Relaxed structures from a DFT study of an O vacancy near the interface of Al2O3 on Si(001)

They can include metastable forms and reference structures, such as a clean host or a free molecule. Learned potentials proposed many of the starting structures, and made any amorphous part.

A periodic cell (Al108H8O185Si208, charge +1, net moment 1 μB), relaxed in HSE06:
509
Lattice="10.8885 10.8885 0 -10.8885 10.8885 0 0.0498 0.3116 31.9149" pbc="T T T"
O 1.438 4.24 0.067
O -6.843 7.106 0.104
O 4.028 7.092 0.118
Si -2.531 2.578 0.547
Si 0.225 5.289 0.538
Si 5.096 5.92 0.534
Si -4.876 10.437 0.504
Si 6.009 10.414 0.507
Si -2.513 13.461 0.55
Si 0.232 16.247 0.506
Si -5.771 5.945 0.552
Si 2.578 14.137 0.634
Si -0.202 0.454 0.69
Si 2.547 3.186 0.714
Si -7.835 8.271 0.697
Si 3.024 8.255 0.69
Si -3.148 8.781 0.658
Si 7.739 8.768 0.661
Si -0.196 11.323 0.677
Si 1.375 6.965 1.799
Si 6.799 6.973 1.835
Si -4.013 12.234 1.849
Si 6.864 12.224 1.84
Si 1.403 17.871 1.807
Si -1.338 4.166 1.88
Si -4.081 6.995 1.855
Si -1.392 9.706 1.904
Si 9.486 9.714 1.899
Si 1.42 12.493 1.915
Si -1.276 15.034 1.86
Si 1.417 1.556 1.977
Si 4.098 4.344 1.984
Si -6.578 9.687 1.998
Si 4.297 9.669 1.985
Si 4.084 15.27 1.986
Si 5.502 13.732 3.14
Si -2.662 16.483 3.139
Si -2.686 5.6 3.171
Si 0.039 8.318 3.179
Si -8.047 11.051 3.237
Si 2.845 11.076 3.2
Si -5.371 13.735 3.153
Si 0.032 19.214 3.176
Si -0.005 2.865 3.334
Si 2.701 5.667 3.309
Si 0.024 13.752 3.337
Si 2.695 16.563 3.331
Si -5.351 8.282 3.379
Si 5.532 8.266 3.369
Si -2.681 11.035 3.359
Si 8.199 11.037 3.362
Si -4.043 4.227 4.537
Si 1.422 9.698 4.532
Si -4.014 15.108 4.528
Si 1.379 4.256 4.644
Si -1.329 6.965 4.565
Si -9.464 9.679 4.551
Si -6.729 12.433 4.597
Si 4.151 12.437 4.592
Si -1.327 17.849 4.555
Si -1.329 1.509 4.694
Si -6.783 6.974 4.683
Si 4.102 6.961 4.673
Si 6.872 9.644 4.701
Si -4.009 9.653 4.712
Si -1.317 12.395 4.688
Si 1.381 15.147 4.66
Si 5.505 5.563 5.937
Si 0.075 0.13 5.963
Si -2.704 2.904 5.982
Si 2.775 2.882 5.962
Si -5.396 5.569 5.953
Si 0.022 5.624 5.976
Si -8.14 8.35 5.992
Si -2.641 8.292 6.015
Si 2.749 8.354 5.972
Si 0.079 11.019 5.966
Si -5.398 11.06 5.994
Si 5.486 11.055 5.984
Si -2.689 13.79 5.982
Si 2.775 13.771 5.972
Si 0.017 16.514 5.982
Si -2.642 19.176 6.005
Si 1.422 1.505 7.325
Si 4.147 4.227 7.315
Si -1.33 4.258 7.339
Si -4.038 6.932 7.335
Si 6.853 6.924 7.325
Si 1.399 6.98 7.337
Si -6.771 9.698 7.347
Si -1.277 9.674 7.341
Si 4.114 9.693 7.339
Si 1.417 12.394 7.331
Si 6.847 12.416 7.349
Si -1.327 15.142 7.344
Si 4.137 15.123 7.327
Si 1.4 17.863 7.344
Si -1.276 20.557 7.332
Si -4.032 12.417 7.355
Si 0.045 2.871 8.675
Si -2.677 5.601 8.717
Si 2.789 5.594 8.667
Si -5.398 8.319 8.687
Si 0.057 8.333 8.717
Si 5.491 8.309 8.674
Si -8.129 11.04 8.715
Si -2.647 11.041 8.693
Si 2.759 11.035 8.71
Si 8.243 11.039 8.677
Si -5.402 13.778 8.705
Si 0.039 13.757 8.687
Si 5.48 13.778 8.7
Si -2.678 16.485 8.714
Si 2.782 16.488 8.682
Si 0.057 19.22 8.714
Si 1.421 4.23 10.025
Si 4.146 6.938 10.049
Si -4.016 9.676 10.044
Si 6.878 9.667 10.021
Si -6.759 12.403 10.043
Si 4.126 12.402 10.034
Si 1.412 15.123 10.028
Si -1.318 17.872 10.048
Si -1.303 1.515 10.065
Si -4.038 4.237 10.064
Si -6.746 6.952 10.06
Si -1.321 6.99 10.058
Si -9.489 9.682 10.091
Si 1.401 9.684 10.092
Si -1.308 12.401 10.086
Si -4.03 15.122 10.072
Si 5.535 11.062 11.348
Si -2.693 2.864 11.418
Si -5.351 5.623 11.438
Si 0.062 5.618 11.358
Si -8.12 8.3 11.419
Si 2.773 8.288 11.401
Si 8.216 8.321 11.433
Si -5.363 11.07 11.379
Si -8.129 13.736 11.402
Si 2.752 13.74 11.387
Si -2.698 13.751 11.447
Si -5.349 16.504 11.44
Si 0.049 16.503 11.365
Si 0.036 0.153 11.466
Si -2.679 8.328 11.453
Si 0.038 11.038 11.479
Si 4.202 9.669 12.643
Si -1.334 4.297 12.686
Si -6.705 9.685 12.684
Si -6.709 15.071 12.706
Si 4.171 15.073 12.684
Si -1.326 15.177 12.715
Si 1.397 6.938 12.771
Si -1.362 9.694 12.85
Si 9.519 9.701 12.829
Si -9.474 12.396 12.823
Si -4.054 12.387 12.843
Si 1.418 12.411 12.818
Si 6.854 12.373 12.803
Si 1.387 17.822 12.772
Si -3.994 6.968 12.868
Si -3.984 17.858 12.851
Si -0.04 2.945 14.041
Si 2.837 5.528 14.01
Si 2.89 10.977 14.027
Si 2.812 16.392 14.005
Si 0.004 8.286 14.149
Si -5.387 8.415 14.134
Si 5.534 8.431 14.107
Si -8.027 10.969 14.097
Si -0.027 13.836 14.087
Si 5.496 13.765 14.129
Si -0.008 19.187 14.131
Si -2.59 5.574 14.214
Si -5.419 13.768 14.2
Si -2.613 16.453 14.218
Si -2.74 11.045 14.275
Si 8.145 11.035 14.266
Si 1.443 4.196 15.345
Si 4.171 6.972 15.268
Si 1.461 9.68 15.337
Si 4.129 17.814 15.28
Si -9.458 9.635 15.401
Si 1.477 15.068 15.41
Si -1.373 1.639 15.487
Si -4.005 4.179 15.519
Si 4.148 12.369 15.476
Si -1.402 12.552 15.527
Si -6.788 12.372 15.572
Si -4.031 15.102 15.582
Si -1.32 17.888 15.623
Si -1.277 6.959 15.663
Si -4.126 9.7 15.715
Si 6.746 9.715 15.729
Si -10.419 11.489 16.411
Si 0.479 11.517 16.354
Si 2.152 2.303 16.565
Si -5.164 5.873 16.622
Si 2.682 8.146 16.601
Si 2.239 13.115 16.552
Si 0.529 5.821 16.734
Si 5.701 5.923 16.684
Si 0.423 16.693 16.685
Si 2.659 18.97 16.663
Si -2.915 8.11 17.004
Si 7.957 8.133 17.028
Si 8.018 13.59 17.034
O 1.575 7.035 17.132
Si -5.29 11.336 17.107
Si 5.589 11.394 17.125
Si -2.91 13.617 17.1
O -4.025 6.91 17.228
O -4.057 17.841 17.346
O 1.557 17.822 17.37
O -3.931 12.293 17.533
O 6.997 12.289 17.53
H 0.122 0.35 17.838
H 4.911 5.362 17.797
O -7.255 8.7 17.773
O 3.561 8.73 17.81
H 0.189 11.216 17.791
H 4.986 16.19 17.762
O 2.51 12.907 18.147
O 0.13 16 18.133
O 2.17 2.406 18.227
O 0.458 5.07 18.184
O -2.437 3.32 18.439
O -2.399 8.751 18.387
O 8.54 8.798 18.36
O -2.547 14.17 18.557
O -5.679 11.258 18.753
O 5.188 11.378 18.775
Al 1.579 11.797 19.155
Al 1.031 3.664 19.268
O -9.366 10.086 19.259
O 1.382 10.097 19.333
Al -9.259 11.791 19.269
Al 1.258 17.266 19.27
Al -7.041 8.294 19.432
Al -3.879 11.767 19.43
Al 7.033 11.751 19.447
Al 0.562 14.825 19.419
Al 3.631 8.334 19.477
O 0.301 13.085 19.547
O -5.385 7.592 19.62
O -2.112 11.461 19.563
O 2.15 15.657 19.56
O 0.356 2.064 19.715
O 2.457 4.709 19.68
Al 1.105 6.086 19.746
O 8.785 11.464 19.654
O 5.303 7.633 19.804
O 5.101 15.66 19.795
O -3.033 5.527 19.88
Al -2.278 9.59 19.932
O -5.46 15.654 19.884
O -2.955 16.446 19.921
O -0.099 18.222 19.936
O 2.166 7.536 20.035
Al 8.68 9.522 19.974
O 2.361 18.456 19.981
Al -3.036 3.712 20.11
Al -4.718 6.046 20.094
O -0.263 7.234 20.083
Al -3.274 14.653 20.222
Al -4.578 17.102 20.158
O 6.94 10.115 20.313
O 6.669 13.252 20.28
Al 0.777 8.815 20.379
O -3.96 10.164 20.384
Al -6.472 11.116 20.441
Al 4.269 11.342 20.43
O -4.314 13.167 20.354
Al 0.913 19.745 20.364
O 0.141 4.74 20.51
O -8.008 11.97 20.526
Al -1.074 12.48 20.532
Al 3.615 15.241 20.479
Al 3.909 4.467 20.612
O 4.14 9.613 20.599
O 2.663 12.044 20.63
O -0.274 15.829 20.568
Al -1.014 1.518 20.662
Al -1.78 6.535 20.72
O -6.548 9.415 20.683
Al -1.528 17.275 20.677
O -0.669 20.56 20.839
Al 5.791 8.933 20.939
O -0.811 9.593 20.87
Al -4.832 8.678 20.979
O -2.852 8.025 21.096
O -2.6 18.866 21.054
O -1.736 3.072 21.215
O -1.818 13.916 21.272
O -6.775 13.934 21.657
O -4.808 6.529 21.823
O 5.279 11.745 21.82
O -0.063 11.785 21.829
O 6.201 6.538 21.901
O -5.671 11.614 21.938
Al 1.583 12.492 21.93
O 3.465 5.527 22.046
Al -8.185 12.885 22.042
O 1.291 14.236 22.029
O 3.392 16.205 22.037
O -0.253 0.917 22.105
Al -5.066 13.371 22.111
Al 5.996 13.398 22.055
O -3.95 14.883 22.118
O 6.976 14.928 22.066
O 1.421 20.124 22.14
O 1.484 3.285 22.237
Al -0.329 4.366 22.163
O 1.315 9.268 22.166
Al -0.437 15.25 22.245
O -1.771 5.629 22.266
O -1.823 16.52 22.376
Al -0.211 20.906 22.548
Al -0.356 10.008 22.554
O -4.727 9.082 22.75
O 6.017 9.217 22.663
Al 4.609 17.262 22.746
Al 4.726 6.457 22.817
Al -2.523 19.182 22.811
Al -2.705 8.358 22.887
Al -4.265 10.882 22.855
Al 6.679 10.916 22.87
O 7.429 12.538 22.927
Al -2.5 3.126 23
Al 2.219 4.696 22.986
O -3.529 12.494 22.977
Al -2.598 13.958 23.05
Al 2.117 15.455 22.994
Al -3.712 5.526 23.14
O 0.759 5.644 23.052
O -2.583 10.149 23.145
Al -3.619 16.441 23.133
O 0.703 16.452 23.135
O -0.922 8.288 23.237
O 8.295 10.081 23.219
O -0.792 19.167 23.234
O -6.939 7.87 23.273
O 3.951 7.917 23.286
Al -8.455 8.719 23.436
Al 2.41 8.733 23.398
O -8.791 11.918 23.373
O -0.774 3.145 23.522
O 1.76 12.023 23.587
O -0.838 13.921 23.608
Al 0.33 1.694 23.666
O 5.226 13.659 23.838
Al 0.001 6.969 23.965
O -3.278 7.104 23.99
O -5.592 13.591 23.991
O 5.427 16.4 24.012
Al 0.041 17.834 24.038
O -3.238 18.062 23.969
O -5.39 16.432 24.076
Al 4.962 9.222 24.215
O -0.456 10.899 24.248
Al 0.133 12.582 24.21
O -2.946 4.316 24.335
Al -5.92 9.138 24.261
O -0.232 21.708 24.28
O 2.972 4.073 24.43
O 2.856 14.856 24.442
O -2.928 15.199 24.386
O 3.231 9.895 24.49
O -5.105 10.782 24.514
O 5.769 10.865 24.465
O 1.449 7.857 24.599
O -7.642 9.823 24.59
O 1.492 18.708 24.643
Al -6.15 15.056 24.731
Al 4.624 15.063 24.716
Al 9.035 10.432 24.82
Al -2.06 10.513 24.812
Al 5.094 12.355 25.003
Al -8.672 11.315 25.099
Al -5.769 12.273 25.106
Al 2.264 11.283 25.162
O 1.033 1.978 25.418
O -0.646 6.123 25.361
O -0.646 17.024 25.431
Al -2.046 5.058 25.61
Al 7.342 7.699 25.636
O 5.656 8.335 25.624
O 3.471 12.463 25.616
Al -3.593 7.644 25.677
O -5.283 8.231 25.677
O 8.529 9.021 25.734
O -2.531 9.086 25.688
O -7.405 12.445 25.712
Al -2.049 15.972 25.664
O 0.93 12.819 25.798
Al 2.32 3.122 25.877
Al 2.28 14.027 26.019
O 8.481 11.47 26.16
O -2.407 11.582 26.157
Al 1.915 8.339 26.264
Al 1.932 19.24 26.303
O 1.471 10.142 26.401
O -9.413 10.165 26.428
O -3.191 6.084 26.472
O 5.848 12.943 26.514
O -6.433 15.199 26.502
O 4.416 15.254 26.495
O -3.214 17.018 26.463
O 1.834 4.876 26.571
O -5.025 12.897 26.599
O 1.775 15.786 26.555
O -1.045 4.209 26.82
O 3.421 7.42 26.761
Al 0.25 5.678 26.922
O -1.06 15.159 26.932
O 3.382 18.254 26.894
Al 0.261 16.589 27.013
Al 3.378 5.681 27.077
O 0.724 7.453 27.205
Al -3.554 12.273 27.239
Al 7.301 12.256 27.159
Al 3.262 16.495 27.214
O 0.709 18.386 27.251
Al 5.16 8.134 27.413
Al -2.719 9.717 27.391
Al 8.188 9.762 27.366
Al -5.791 8.053 27.46
O -3.681 8.255 27.7
O 7.169 8.309 27.68
Al -10.485 10.86 27.702
Al 0.403 10.914 27.674
Al -6.195 13.727 27.696
O 2.857 13.708 27.701
Al 4.701 13.737 27.691
O -8.162 13.753 27.75
O -0.965 9.729 27.854
Al -1.242 2.961 28.002
O -0.974 20.629 27.951
Al -1.239 13.881 28.079
Al -3.31 6.568 28.203
O -3.851 10.871 28.237
O 7.01 10.892 28.209
O -2.951 13.541 28.249
O 7.938 13.515 28.165
Al -3.346 17.501 28.185
O -0.284 1.51 28.327
O -5.272 6.517 28.322
O 5.594 6.542 28.258
O -6.226 9.402 28.407
O 4.637 9.427 28.388
O -0.372 12.377 28.412
Al -0.305 8.145 28.475
Al -0.324 19.039 28.535
O -1.506 6.905 28.595
O -1.565 17.836 28.618
O 0.477 5.192 28.685
O -6.482 12.216 28.799
O 4.445 12.235 28.847
O 0.494 16.244 28.842
Al 1.879 4.173 28.861
O 3.277 5.271 28.854
O -9.121 10.927 28.924
O 1.774 11.012 28.888
Al 2.704 12.505 28.949
Al -8.209 12.411 28.967
O -5.34 14.658 28.978
O 5.592 14.659 28.961
O 3.247 16.13 29.04
Al -5.457 10.729 29.142
Al 5.426 10.741 29.141
O -2.942 5.195 29.3
O -2.991 16.114 29.3
Al 4.956 5.401 29.425
Al 7.273 14.495 29.53
Al 4.988 16.254 29.474
Al -1.102 5.398 29.634
Al -3.67 14.535 29.567
O -1.015 3.489 29.689
O -0.958 14.439 29.743
Al 1.745 15.403 29.727
Al -1.176 16.348 29.656
O 0.551 8.643 29.824
O 1.626 2.683 29.896
O 1.62 13.593 29.94
O 0.509 19.477 29.927
Al -0.055 2.06 30.174
Al -0.061 12.924 30.18
Al 1.421 9.974 30.322
Al -9.515 9.943 30.378
O -5.177 10.911 30.852
O 5.726 10.867 30.854
O -10.499 11.325 31.046
O 0.41 11.31 31.045
O -5.386 16.444 31.033
O 5.531 16.42 31.082
O -0.599 5.998 31.176
H -2.673 8.709 31.195
H 8.22 8.711 31.196
O 7.52 14.029 31.158
O -3.362 14.075 31.181
O -0.678 16.946 31.213
O -8.274 9.61 31.479
O 2.619 9.599 31.458
H -7.493 13.753 31.545
H 3.473 13.849 31.485
O 1.588 15.578 31.647
O -1.11 1.988 31.895
O -1.126 12.84 31.871
